Relaxed structures: C2/m Ni3Sn4(001) on P-4m2 InGaP2(001) [zincblende (100)]

4 cells of Ni3Sn4(001) on 6 of InGaP2(001), with [010] along [010]; the film is strained by −1.4% and −1.5% in the plane and +1.5% along its normal. The learned potential PET-MAD placed the film on the substrate, for up to three pairs of terminations. DFT then relaxed up to 6 Å on each side of the interface, with the rest of the substrate held and the rest of the film rigid, and the same atoms of each slab alone.

The interface (24 Ga, 24 In, 36 Ni, 48 P and 48 Sn atoms), relaxed in r2SCAN+rVV10:
180
Lattice="0 7.9693 0 -11.954 -3.9847 0 0 0 50.4" pbc="T T F"
Ga -9.961 -1.993 7.102
Ga -5.976 1.992 7.102
Ga -1.991 5.976 7.102
P -5.975 -0.193 7.188
P -9.963 0.193 7.188
P -1.993 0.193 7.188
P -9.96 3.791 7.188
P -1.991 3.791 7.188
P -5.978 4.178 7.188
In -7.97 -0.002 8.826
In -3.985 -0.002 8.828
In -7.97 3.982 8.828
In -3.985 3.983 8.826
In -0.001 3.982 8.828
In -0.001 7.968 8.826
P -7.967 -1.994 10.387
P -11.951 1.99 10.387
P -7.972 1.989 10.387
P -3.982 1.99 10.387
P -0.002 1.989 10.387
P -3.987 5.973 10.387
Ga -9.962 -1.992 11.684
Ga -5.977 -1.992 11.684
Ga -9.962 1.992 11.684
Ga -5.977 1.992 11.684
Ga -1.992 1.992 11.684
Ga -1.992 5.977 11.684
P -9.962 0 12.99
P -5.977 0 12.99
P -1.992 0 12.99
P -9.962 3.985 12.99
P -5.977 3.985 12.99
P -1.992 3.985 12.99
In -7.969 0 14.539
In -3.985 0 14.539
In 0 0 14.539
In -7.969 3.985 14.539
In -3.985 3.985 14.539
In 0 3.985 14.539
P -7.969 -1.992 16.087
P -7.969 1.992 16.087
P -3.985 1.992 16.087
P 0 1.992 16.087
P -3.985 5.977 16.087
P 0 5.977 16.087
Ga -9.962 -1.992 17.393
Ga -5.977 -1.992 17.393
Ga -9.962 1.992 17.393
Ga -5.977 1.992 17.393
Ga -1.992 1.992 17.393
Ga -1.992 5.977 17.393
P -9.962 0 18.7
P -5.977 0 18.7
P -1.992 0 18.7
P -9.962 3.985 18.7
P -5.977 3.985 18.7
P -1.992 3.985 18.7
In -7.969 0 20.248
In -3.985 0 20.248
In 0 0 20.248
In -7.969 3.985 20.248
In -3.985 3.985 20.248
In 0 3.985 20.248
P -7.969 -1.992 21.796
P -7.969 1.992 21.796
P -3.985 1.992 21.796
P 0 1.992 21.796
P -3.985 5.977 21.796
P 0 5.977 21.796
Ga -9.962 -1.992 23.102
Ga -5.977 -1.992 23.102
Ga -9.962 1.992 23.102
Ga -5.977 1.992 23.102
Ga -1.992 1.992 23.102
Ga -1.992 5.977 23.102
P -9.907 0.017 24.381
P -6.004 -0.013 24.423
P -1.992 -0.005 24.415
P -9.955 3.97 24.4
P -6.032 3.989 24.415
P -2.016 3.992 24.421
In -11.909 0.016 25.889
In -11.948 -3.885 25.963
In -7.97 -0.019 26.045
In -3.996 0.01 25.95
In -8.001 3.94 26.036
In -4.049 3.993 25.951
P -11.568 -1.92 27.48
P -3.877 1.992 27.487
P -4.169 5.98 27.542
P -0.001 6.008 27.467
P -8.48 -2.028 27.568
P -7.468 1.961 27.622
Ga -9.76 1.961 28.037
Ga -1.706 2.594 28.213
Ga -6.309 -2.024 28.322
Ni -8.148 1.907 29.834
Ni -8.056 -2.073 29.873
Sn -9.835 -0.17 29.936
Sn -9.809 3.97 29.991
Sn -3.867 1.886 30.075
Sn -3.518 5.851 30.063
Ni -2.092 -0.034 30.193
Ni -2.094 3.77 30.193
Sn -0.518 5.857 30.219
Sn -6.52 -0.046 30.54
Sn -6.514 3.859 30.528
Sn -0.488 1.829 30.675
Ni -10.249 1.889 31.521
Ni -10.14 -2.072 31.584
Ni -4.223 -0.129 31.563
Ni -4.223 3.899 31.577
Sn -7.827 -2.086 32.512
Sn -7.908 1.896 32.469
Sn -1.87 -0.15 32.633
Sn -1.836 3.918 32.638
Sn -10.568 -0.088 33.147
Sn -10.571 3.876 33.14
Ni -6.336 -0.079 33.247
Sn -4.656 1.891 33.167
Ni -6.348 3.864 33.246
Sn -4.686 5.874 33.15
Ni -0.301 1.887 33.336
Ni -0.281 5.879 33.328
Ni -6.689 -2.102 34.958
Ni -0.712 -0.109 34.958
Ni -6.689 1.883 34.958
Ni -0.712 3.876 34.958
Sn -8.397 -0.107 35.076
Sn -2.42 1.885 35.076
Sn -8.397 3.877 35.076
Sn -2.42 5.87 35.076
Sn -11.143 -2.095 35.716
Sn -5.166 -0.103 35.716
Sn -11.143 1.889 35.716
Sn -5.166 3.882 35.716
Ni -8.84 -2.084 36.672
Ni -2.863 -0.092 36.672
Ni -8.84 1.901 36.672
Ni -2.863 3.893 36.672
Sn -6.538 -2.066 37.624
Sn -0.561 -0.073 37.624
Sn -6.538 1.919 37.624
Sn -0.561 3.911 37.624
Sn -9.283 -0.07 38.265
Sn -3.306 1.922 38.265
Sn -9.283 3.914 38.265
Sn -3.306 5.907 38.265
Ni -10.991 -2.06 38.38
Ni -5.014 -0.068 38.38
Ni -10.991 1.924 38.38
Ni -5.014 3.917 38.38
Ni -11.359 -0.071 40.036
Ni -5.382 1.922 40.036
Ni -11.359 3.914 40.036
Ni -5.382 5.906 40.036
Sn -7.059 -0.073 40.197
Sn -1.082 1.92 40.197
Sn -7.059 3.912 40.197
Sn -1.082 5.904 40.197
Sn -9.821 -2.063 40.735
Sn -3.844 -0.07 40.735
Sn -9.821 1.922 40.735
Sn -3.844 3.914 40.735
Ni -7.48 -2.066 41.752
Ni -1.503 -0.074 41.752
Ni -7.48 1.918 41.752
Ni -1.503 3.911 41.752
Sn -11.188 -0.072 42.831
Sn -5.211 1.921 42.831
Sn -11.188 3.913 42.831
Sn -5.211 5.905 42.831
Ni -9.606 -2.066 43.198
Ni -3.629 -0.074 43.198
Ni -9.606 1.918 43.198
Ni -3.629 3.911 43.198
Sn -7.992 -0.072 43.323
Sn -2.014 1.92 43.323
Sn -7.992 3.912 43.323
Sn -2.014 5.905 43.323

The strained slab of C2/m Ni3Sn4(001) alone (36 Ni and 48 Sn atoms), relaxed in r2SCAN+rVV10:
84
Lattice="0 7.9693 0 -11.954 -3.9847 0 0 0 26.88" pbc="T T F"
Sn -9.727 -0.098 6.787
Sn -3.749 1.895 6.787
Sn -9.726 3.887 6.787
Sn -3.749 5.879 6.787
Ni -8.101 -2.09 6.91
Ni -2.123 -0.098 6.911
Ni -8.101 1.894 6.911
Ni -2.123 3.887 6.91
Sn -6.509 -0.106 7.296
Sn -0.532 1.886 7.296
Sn -6.509 3.878 7.296
Sn -0.532 5.871 7.296
Ni -10.201 -2.092 8.362
Ni -4.224 -0.099 8.362
Ni -10.201 1.893 8.362
Ni -4.224 3.885 8.362
Sn -7.87 -2.095 9.365
Sn -1.893 -0.102 9.365
Sn -7.87 1.89 9.365
Sn -1.893 3.882 9.365
Sn -10.628 -0.101 9.902
Sn -4.651 1.892 9.902
Sn -10.628 3.884 9.902
Sn -4.651 5.877 9.902
Ni -6.324 -0.102 10.051
Ni -0.347 1.891 10.051
Ni -6.324 3.883 10.051
Ni -0.347 5.875 10.051
Ni -6.706 -2.1 11.728
Ni -0.729 -0.108 11.728
Ni -6.706 1.884 11.728
Ni -0.729 3.877 11.728
Sn -8.414 -0.106 11.846
Sn -2.437 1.887 11.846
Sn -8.414 3.879 11.846
Sn -2.437 5.871 11.846
Sn -11.16 -2.094 12.485
Sn -5.183 -0.102 12.485
Sn -11.16 1.891 12.485
Sn -5.183 3.883 12.485
Ni -8.857 -2.083 13.441
Ni -2.88 -0.09 13.441
Ni -8.857 1.902 13.441
Ni -2.88 3.894 13.441
Sn -6.555 -2.064 14.393
Sn -0.578 -0.072 14.393
Sn -6.555 1.92 14.393
Sn -0.578 3.913 14.393
Sn -9.3 -0.069 15.034
Sn -3.323 1.923 15.034
Sn -9.3 3.915 15.034
Sn -3.323 5.908 15.034
Ni -11.008 -2.059 15.15
Ni -5.031 -0.067 15.15
Ni -11.008 1.926 15.15
Ni -5.031 3.918 15.15
Ni -11.376 -0.069 16.805
Ni -5.399 1.923 16.805
Ni -11.376 3.915 16.805
Ni -5.399 5.908 16.805
Sn -7.076 -0.071 16.967
Sn -1.099 1.921 16.967
Sn -7.076 3.913 16.967
Sn -1.099 5.905 16.967
Sn -9.837 -2.061 17.505
Sn -3.86 -0.069 17.505
Sn -9.837 1.923 17.505
Sn -3.86 3.916 17.505
Ni -7.497 -2.065 18.521
Ni -1.52 -0.073 18.521
Ni -7.497 1.92 18.521
Ni -1.52 3.912 18.521
Sn -11.204 -0.07 19.6
Sn -5.228 1.922 19.6
Sn -11.204 3.914 19.6
Sn -5.228 5.907 19.6
Ni -9.623 -2.065 19.968
Ni -3.646 -0.073 19.968
Ni -9.623 1.92 19.968
Ni -3.646 3.912 19.968
Sn -8.008 -0.071 20.092
Sn -2.031 1.921 20.092
Sn -8.008 3.914 20.092
Sn -2.031 5.906 20.092

The interface (24 Ga, 24 In, 36 Ni, 48 P and 48 Sn atoms), relaxed in r2SCAN+rVV10:
180
Lattice="0 7.9693 0 -11.954 -3.9847 0 0 0 50.4" pbc="T T F"
In -7.974 0.008 7.131
In -0.005 0.008 7.131
In -3.99 3.993 7.131
P -7.972 -2.349 7.468
P -3.988 1.636 7.468
P -7.972 2.363 7.468
P -0.003 2.363 7.468
P -0.003 5.621 7.468
P -3.988 6.348 7.468
Ga -9.966 -1.991 8.859
Ga -5.983 -1.991 8.858
Ga -9.967 1.993 8.858
Ga -5.981 1.993 8.859
Ga -1.998 1.993 8.858
Ga -1.997 5.978 8.859
P -9.947 0 10.191
P -5.991 0 10.191
P -1.978 0 10.191
P -9.975 3.985 10.191
P -5.963 3.985 10.191
P -2.006 3.985 10.191
In -7.969 0 11.738
In -3.985 0 11.738
In 0 0 11.738
In -7.969 3.985 11.738
In -3.985 3.985 11.738
In 0 3.985 11.738
P -7.969 -1.992 13.286
P -7.969 1.992 13.286
P -3.985 1.992 13.286
P 0 1.992 13.286
P -3.985 5.977 13.286
P 0 5.977 13.286
Ga -9.962 -1.992 14.593
Ga -5.977 -1.992 14.593
Ga -9.962 1.992 14.593
Ga -5.977 1.992 14.593
Ga -1.992 1.992 14.593
Ga -1.992 5.977 14.593
P -9.962 0 15.899
P -5.977 0 15.899
P -1.992 0 15.899
P -9.962 3.985 15.899
P -5.977 3.985 15.899
P -1.992 3.985 15.899
In -7.969 0 17.447
In -3.985 0 17.447
In 0 0 17.447
In -7.969 3.985 17.447
In -3.985 3.985 17.447
In 0 3.985 17.447
P -7.969 -1.992 18.995
P -7.969 1.992 18.995
P -3.985 1.992 18.995
P 0 1.992 18.995
P -3.985 5.977 18.995
P 0 5.977 18.995
Ga -9.962 -1.992 20.302
Ga -5.977 -1.992 20.302
Ga -9.962 1.992 20.302
Ga -5.977 1.992 20.302
Ga -1.992 1.992 20.302
Ga -1.992 5.977 20.302
P -9.962 0 21.608
P -5.977 0 21.608
P -1.992 0 21.608
P -9.962 3.985 21.608
P -5.977 3.985 21.608
P -1.992 3.985 21.608
In -7.969 0 23.157
In -3.985 0 23.157
In 0 0 23.157
In -7.969 3.985 23.157
In -3.985 3.985 23.157
In 0 3.985 23.157
P -11.923 -1.964 24.703
P -8.021 -2.007 24.728
P -11.872 1.965 24.683
P -7.987 2.013 24.736
P -4.009 1.977 24.698
P -4.011 5.991 24.699
Ga -1.937 5.981 25.918
Ga -6.029 -1.99 26.008
Ga -5.984 1.968 26.028
Ga -1.999 1.955 25.978
Ga -9.976 -1.96 26.134
Ga -9.941 2.003 26.14
P -1.516 -0.013 27.22
P -2.327 3.985 27.258
P -6.148 0 27.37
P -5.789 3.986 27.357
P -9.468 0.028 27.522
P -10.463 4.012 27.461
In -11.94 0.03 27.891
In -3.743 -0.559 28.045
In -8.103 4.024 28.222
Ni -10.123 0.068 29.781
Ni -10.081 4.049 29.805
Sn -11.818 2.15 29.936
Sn -11.81 -2.016 29.969
Sn -5.919 0.095 30.014
Sn -5.498 4.096 30.012
Ni -4.099 1.995 30.156
Ni -4.115 6.185 30.214
Sn -2.529 4.092 30.273
Sn -8.533 -1.87 30.512
Sn -8.544 2.008 30.524
Sn -2.486 0.132 30.673
Ni -6.23 -1.92 31.544
Ni -6.226 2.11 31.522
Ni -0.283 4.06 31.498
Ni -0.188 0.061 31.577
Sn -9.911 0.076 32.447
Sn -9.825 4.064 32.471
Sn -3.877 2.117 32.605
Sn -3.856 6.03 32.639
Sn -6.657 0.085 33.134
Sn -0.623 2.077 33.118
Sn -6.684 4.07 33.12
Sn -0.627 6.038 33.12
Ni -8.346 -1.893 33.22
Ni -8.341 2.053 33.216
Ni -2.307 0.088 33.317
Ni -2.293 4.059 33.285
Ni -8.689 0.075 34.932
Ni -2.712 2.068 34.932
Ni -8.689 4.06 34.932
Ni -2.712 6.052 34.932
Sn -10.397 -1.915 35.05
Sn -4.42 0.077 35.05
Sn -10.397 2.07 35.05
Sn -4.42 4.062 35.05
Sn -7.166 -1.911 35.69
Sn -1.189 0.082 35.69
Sn -7.166 2.074 35.69
Sn -1.189 4.066 35.69
Ni -10.84 0.093 36.646
Ni -4.863 2.085 36.646
Ni -10.84 4.078 36.646
Ni -4.863 6.07 36.646
Sn -8.537 0.111 37.598
Sn -2.56 2.103 37.598
Sn -8.537 4.096 37.598
Sn -2.56 6.088 37.598
Sn -11.283 -1.878 38.239
Sn -5.306 0.114 38.239
Sn -11.283 2.106 38.239
Sn -5.306 4.099 38.239
Ni -7.014 -1.876 38.355
Ni -1.037 0.116 38.355
Ni -7.014 2.109 38.355
Ni -1.037 4.101 38.355
Ni -7.382 0.114 40.01
Ni -1.405 2.106 40.01
Ni -7.382 4.099 40.01
Ni -1.405 6.091 40.01
Sn -9.059 -1.881 40.172
Sn -3.082 0.112 40.172
Sn -9.059 2.104 40.172
Sn -3.082 4.096 40.172
Sn -11.82 -3.87 40.709
Sn -5.843 -1.878 40.709
Sn -11.82 0.114 40.709
Sn -5.843 2.107 40.709
Ni -9.479 0.11 41.726
Ni -3.502 2.103 41.726
Ni -9.479 4.095 41.726
Ni -3.502 6.088 41.726
Sn -7.21 0.113 42.805
Sn -1.233 2.105 42.805
Sn -7.21 4.097 42.805
Sn -1.233 6.09 42.805
Ni -11.606 0.11 43.172
Ni -5.629 2.103 43.172
Ni -11.606 4.095 43.172
Ni -5.629 6.087 43.172
Sn -9.991 -1.88 43.297
Sn -4.014 0.112 43.297
Sn -9.991 2.104 43.297
Sn -4.014 4.097 43.297
